Relaxed crystal structures

ReP2H8Br6 (Fm-3m), relaxed in r2SCAN+rVV10:
{"group": "Fm-3m", "cell": {"a": 10.837}, "sites": [["Re", "4a", 0, 0, 0], ["P", "8c", 0.25, 0.25, 0.25], ["H", "32f", 0.3245, 0.3245, 0.3245], ["Br", "24e", 0.2329, 0, 0]]}

K3ReH6 (Fm-3m), relaxed in r2SCAN+rVV10:
{"group": "Fm-3m", "cell": {"a": 8.486}, "sites": [["Re", "4a", 0, 0, 0], ["K", "8c", 0.25, 0.25, 0.25], ["K", "4b", 0.5, 0.5, 0.5], ["H", "24e", 0.2085, 0, 0]]}

LiReMn2H6 (Fm-3m), relaxed in r2SCAN+rVV10:
{"group": "Fm-3m", "cell": {"a": 6.805}, "sites": [["Re", "4a", 0, 0, 0], ["Mn", "8c", 0.25, 0.25, 0.25], ["Li", "4b", 0.5, 0.5, 0.5], ["H", "24e", 0.2508, 0, 0]]}

ReMn2CuH6 (Fm-3m), relaxed in r2SCAN+rVV10:
{"group": "Fm-3m", "cell": {"a": 6.846}, "sites": [["Re", "4a", 0, 0, 0], ["Mn", "8c", 0.25, 0.25, 0.25], ["Cu", "4b", 0.5, 0.5, 0.5], ["H", "24e", 0.2519, 0, 0]]}

CuH (Fm-3m), relaxed in r2SCAN+rVV10:
{"group": "Fm-3m", "cell": {"a": 3.835}, "sites": [["Cu", "4a", 0, 0, 0], ["H", "4b", 0.5, 0.5, 0.5]]}

ReMn2H6 (Fm-3m), relaxed in r2SCAN+rVV10:
{"group": "Fm-3m", "cell": {"a": 6.527}, "sites": [["Re", "4a", 0, 0, 0], ["Mn", "8c", 0.25, 0.25, 0.25], ["H", "24e", 0.2647, 0, 0]]}

ReMn3H6 (R-3m), relaxed in r2SCAN+rVV10:
{"group": "R-3m", "cell": {"a": 4.933, "c": 11.425}, "sites": [["Re", "3a", 0, 0, 0], ["Mn", "3b", 0, 0, 0.5], ["Mn", "6c", 0, 0, 0.2466], ["H", "18h", 0.1447, 0.8553, 0.6083]]}

LiReMn2H6 (Fm-3m), relaxed in r2SCAN:
{"group": "Fm-3m", "cell": {"a": 6.83}, "sites": [["Re", "4a", 0, 0, 0], ["Mn", "8c", 0.25, 0.25, 0.25], ["Li", "4b", 0.5, 0.5, 0.5], ["H", "24e", 0.2502, 0, 0]]}

K2NaReH6 (Fm-3m), relaxed in r2SCAN+rVV10:
{"group": "Fm-3m", "cell": {"a": 8.145}, "sites": [["Re", "4a", 0, 0, 0], ["K", "8c", 0.25, 0.25, 0.25], ["Na", "4b", 0.5, 0.5, 0.5], ["H", "24e", 0.219, 0, 0]]}

Tl2ReI6 (Fm-3m), relaxed in r2SCAN+rVV10:
{"group": "Fm-3m", "cell": {"a": 11.038}, "sites": [["Re", "4a", 0, 0, 0], ["Tl", "8c", 0.25, 0.25, 0.25], ["I", "24e", 0.2456, 0, 0]]}
